Relaxed surfaces of TiAl2 (I41/amd)

Miller indices refer to the conventional cell with roughly a = 4.0 Å, c = 24.2 Å. A slab's termination, or an adsorbate's site, needn't be the most stable one. Unless it was free, the lattice is the bulk crystal's, which may come from another functional.

A (116) slab (32 Al and 16 Ti atoms), relaxed in r2SCAN:
48
Lattice="5.5855 0 0 0 14.7039 0 0 0 21.7334" pbc="T T F"
Al 0.066 0.083 7.342
Al 4.136 2.491 7.276
Al 5.538 4.935 7.272
Al 2.759 4.962 7.254
Al 1.33 7.435 7.342
Al 2.845 9.843 7.276
Al 1.444 12.287 7.272
Al 4.223 12.314 7.254
Ti 4.147 7.342 7.491
Ti 2.835 14.694 7.491
Ti 1.401 2.555 7.594
Ti 5.581 9.907 7.594
Al 1.383 0.846 9.697
Al 2.814 3.394 9.697
Al 5.562 3.395 9.688
Ti 1.382 5.741 9.692
Al 4.175 5.85 9.743
Al 0.013 8.198 9.697
Al 1.42 10.747 9.688
Al 4.168 10.746 9.697
Ti 0.014 13.093 9.692
Al 2.807 13.202 9.743
Ti 4.187 1.011 9.784
Ti 2.795 8.363 9.784
Ti 4.187 4.145 11.949
Ti 2.795 11.496 11.949
Al 2.814 1.762 12.037
Al 5.562 1.761 12.045
Al 1.383 4.31 12.037
Al 2.807 6.658 11.99
Ti 0.014 6.767 12.041
Al 1.42 9.113 12.045
Al 4.168 9.114 12.037
Al 0.013 11.662 12.037
Al 4.175 14.01 11.99
Ti 1.382 14.118 12.041
Ti 1.401 2.601 14.14
Ti 5.581 9.953 14.14
Ti 2.835 5.166 14.242
Ti 4.147 12.518 14.242
Al 0.066 5.073 14.391
Al 1.33 12.425 14.391
Al 2.759 0.194 14.479
Al 5.538 0.221 14.462
Al 4.136 2.665 14.457
Al 4.223 7.546 14.479
Al 1.444 7.573 14.462
Al 2.845 10.017 14.457

A (116) slab with H added as an adsorbate (32 Al, 1 H and 16 Ti atoms), relaxed in r2SCAN with the first 24 atoms held:
49
Lattice="5.5855 0 0 0 14.7039 0 0 0 21.7334" pbc="T T F"
Al 4.136 2.491 6.026
Al 5.538 4.935 6.022
Al 2.759 4.962 6.004
Al 2.845 9.843 6.026
Al 1.444 12.287 6.022
Al 4.223 12.314 6.004
Al 0.066 0.083 6.092
Al 1.33 7.435 6.092
Ti 4.147 7.342 6.241
Ti 2.835 14.694 6.241
Ti 1.401 2.555 6.344
Ti 5.581 9.907 6.344
Al 1.383 0.846 8.447
Al 2.814 3.394 8.447
Al 5.562 3.395 8.438
Ti 1.382 5.741 8.442
Al 0.013 8.198 8.447
Al 1.42 10.747 8.438
Al 4.168 10.746 8.447
Ti 0.014 13.093 8.442
Ti 4.187 1.011 8.534
Al 4.175 5.85 8.493
Ti 2.795 8.363 8.534
Al 2.807 13.202 8.493
Ti 4.186 4.137 10.702
Al 2.802 6.656 10.736
Ti 2.797 11.498 10.699
Al 4.179 14.013 10.742
Al 2.814 1.761 10.781
Al 5.585 1.76 10.768
Al 1.381 4.309 10.794
Ti 0.013 6.766 10.794
Al 1.419 9.114 10.794
Al 4.166 9.114 10.785
Al 0.015 11.661 10.789
Ti 1.391 14.119 10.796
Ti 1.419 2.593 12.911
Ti 5.58 9.945 12.888
Ti 2.821 5.178 12.998
Ti 4.153 12.52 12.994
Al 4.198 2.653 13.127
Al 0.039 5.077 13.135
Al 1.338 12.414 13.143
Al 2.772 0.192 13.231
Al 5.552 0.202 13.22
Al 4.22 7.548 13.234
Al 1.437 7.573 13.217
Al 2.846 10.02 13.207
H 2.707 3.514 13.929

A (116) slab with H added as an adsorbate (32 Al, 1 H and 16 Ti atoms), relaxed in r2SCAN with the first 24 atoms held:
49
Lattice="5.5855 0 0 0 14.7039 0 0 0 21.7334" pbc="T T F"
Al 4.136 2.491 6.026
Al 5.538 4.935 6.022
Al 2.759 4.962 6.004
Al 2.845 9.843 6.026
Al 1.444 12.287 6.022
Al 4.223 12.314 6.004
Al 0.066 0.083 6.092
Al 1.33 7.435 6.092
Ti 4.147 7.342 6.241
Ti 2.835 14.694 6.241
Ti 1.401 2.555 6.344
Ti 5.581 9.907 6.344
Al 1.383 0.846 8.447
Al 2.814 3.394 8.447
Al 5.562 3.395 8.438
Ti 1.382 5.741 8.442
Al 0.013 8.198 8.447
Al 1.42 10.747 8.438
Al 4.168 10.746 8.447
Ti 0.014 13.093 8.442
Ti 4.187 1.011 8.534
Al 4.175 5.85 8.493
Ti 2.795 8.363 8.534
Al 2.807 13.202 8.493
Ti 4.193 4.136 10.712
Al 2.814 6.659 10.736
Ti 2.794 11.499 10.7
Al 4.177 14.012 10.737
Al 2.813 1.763 10.781
Al 5.565 1.759 10.784
Al 1.387 4.304 10.76
Ti 0.03 6.762 10.806
Al 1.419 9.116 10.798
Al 4.168 9.116 10.784
Al 0.011 11.664 10.788
Ti 1.387 14.12 10.795
Ti 1.396 2.608 12.884
Ti 5.569 9.954 12.886
Ti 2.786 5.187 12.992
Ti 4.143 12.531 12.995
Al 5.553 5.112 13.112
Al 1.326 12.427 13.145
Al 2.759 0.206 13.225
Al 5.536 0.223 13.205
Al 4.143 2.66 13.186
Al 1.42 7.589 13.228
Al 2.835 10.033 13.206
Al 4.2 7.568 13.25
H 1.419 4.221 13.9

A (116) slab with H added as an adsorbate (32 Al, 1 H and 16 Ti atoms), relaxed in r2SCAN with the first 24 atoms held:
49
Lattice="5.5855 0 0 0 14.7039 0 0 0 21.7334" pbc="T T F"
Al 4.136 2.491 6.026
Al 5.538 4.935 6.022
Al 2.759 4.962 6.004
Al 2.845 9.843 6.026
Al 1.444 12.287 6.022
Al 4.223 12.314 6.004
Al 0.066 0.083 6.092
Al 1.33 7.435 6.092
Ti 4.147 7.342 6.241
Ti 2.835 14.694 6.241
Ti 1.401 2.555 6.344
Ti 5.581 9.907 6.344
Al 1.383 0.846 8.447
Al 2.814 3.394 8.447
Al 5.562 3.395 8.438
Ti 1.382 5.741 8.442
Al 0.013 8.198 8.447
Al 1.42 10.747 8.438
Al 4.168 10.746 8.447
Ti 0.014 13.093 8.442
Ti 4.187 1.011 8.534
Al 4.175 5.85 8.493
Ti 2.795 8.363 8.534
Al 2.807 13.202 8.493
Ti 4.204 4.148 10.714
Al 2.796 6.661 10.742
Ti 2.788 11.504 10.699
Al 4.174 14.013 10.741
Al 2.821 1.765 10.783
Al 5.564 1.762 10.792
Al 1.407 4.304 10.78
Ti 0.005 6.769 10.807
Al 1.412 9.117 10.798
Al 4.167 9.135 10.763
Al 0.007 11.665 10.787
Ti 1.383 14.121 10.793
Ti 1.412 2.591 12.882
Ti 5.552 9.954 12.886
Ti 2.843 5.206 13.01
Ti 4.14 12.521 12.994
Al 0.074 5.022 13.113
Al 1.319 12.422 13.143
Al 2.761 0.194 13.231
Al 5.542 0.219 13.215
Al 4.146 2.653 13.208
Al 1.4 7.58 13.203
Al 4.179 7.604 13.18
Al 2.817 10.036 13.212
H 4.278 5.87 14.071

A (116) slab with N added as an adsorbate (32 Al, 1 N and 16 Ti atoms), relaxed in r2SCAN with the first 24 atoms held:
49
Lattice="5.5855 0 0 0 14.7039 0 0 0 21.7334" pbc="T T F"
Al 4.136 2.491 6.026
Al 5.538 4.935 6.022
Al 2.759 4.962 6.004
Al 2.845 9.843 6.026
Al 1.444 12.287 6.022
Al 4.223 12.314 6.004
Al 0.066 0.083 6.092
Al 1.33 7.435 6.092
Ti 4.147 7.342 6.241
Ti 2.835 14.694 6.241
Ti 1.401 2.555 6.344
Ti 5.581 9.907 6.344
Al 1.383 0.846 8.447
Al 2.814 3.394 8.447
Al 5.562 3.395 8.438
Ti 1.382 5.741 8.442
Al 0.013 8.198 8.447
Al 1.42 10.747 8.438
Al 4.168 10.746 8.447
Ti 0.014 13.093 8.442
Ti 4.187 1.011 8.534
Al 4.175 5.85 8.493
Ti 2.795 8.363 8.534
Al 2.807 13.202 8.493
Ti 4.209 4.156 10.669
Ti 2.792 11.49 10.696
Al 4.166 14.012 10.745
Al 2.822 1.762 10.816
Al 5.582 1.771 10.786
Al 1.394 4.298 10.808
Al 2.808 6.632 10.754
Ti 0.012 6.775 10.767
Al 1.423 9.106 10.792
Al 4.163 9.11 10.782
Al 0.009 11.654 10.783
Ti 1.366 14.12 10.792
Ti 5.576 9.937 12.878
Ti 1.449 2.585 13.036
Al 0.027 5.124 13.019
Ti 4.146 12.492 12.988
Ti 2.829 5.126 13.14
Al 1.32 12.391 13.148
Al 2.738 0.083 13.179
Al 4.247 2.673 13.238
Al 1.429 7.584 13.225
Al 2.841 10.011 13.199
Al 5.513 0.183 13.254
Al 4.226 7.566 13.255
N 2.739 3.48 14.031

A (116) slab with N added as an adsorbate (32 Al, 1 N and 16 Ti atoms), relaxed in r2SCAN with the first 24 atoms held:
49
Lattice="5.5855 0 0 0 14.7039 0 0 0 21.7334" pbc="T T F"
Al 4.136 2.491 6.026
Al 5.538 4.935 6.022
Al 2.759 4.962 6.004
Al 2.845 9.843 6.026
Al 1.444 12.287 6.022
Al 4.223 12.314 6.004
Al 0.066 0.083 6.092
Al 1.33 7.435 6.092
Ti 4.147 7.342 6.241
Ti 2.835 14.694 6.241
Ti 1.401 2.555 6.344
Ti 5.581 9.907 6.344
Al 1.383 0.846 8.447
Al 2.814 3.394 8.447
Al 5.562 3.395 8.438
Ti 1.382 5.741 8.442
Al 0.013 8.198 8.447
Al 1.42 10.747 8.438
Al 4.168 10.746 8.447
Ti 0.014 13.093 8.442
Ti 4.187 1.011 8.534
Al 4.175 5.85 8.493
Ti 2.795 8.363 8.534
Al 2.807 13.202 8.493
Ti 4.184 4.157 10.698
Al 2.814 6.674 10.741
Ti 2.797 11.483 10.696
Al 4.169 13.999 10.742
Al 2.816 1.763 10.793
Al 5.563 1.778 10.781
Al 1.386 4.32 10.785
Ti 0.021 6.783 10.802
Al 1.431 9.111 10.77
Al 4.199 9.119 10.766
Al 0.027 11.659 10.759
Ti 1.362 14.113 10.832
Ti 1.401 2.626 12.879
Ti 2.84 5.186 12.989
Ti 0.049 9.961 12.976
Al 2.861 9.94 13.05
Ti 4.276 12.586 13.125
Al 5.531 0.347 13.18
Al 4.131 2.709 13.204
Al 0.071 5.078 13.151
Al 1.46 7.543 13.247
Al 1.528 12.467 13.194
Al 2.749 0.24 13.325
Al 4.246 7.535 13.267
N 0.021 11.581 13.939
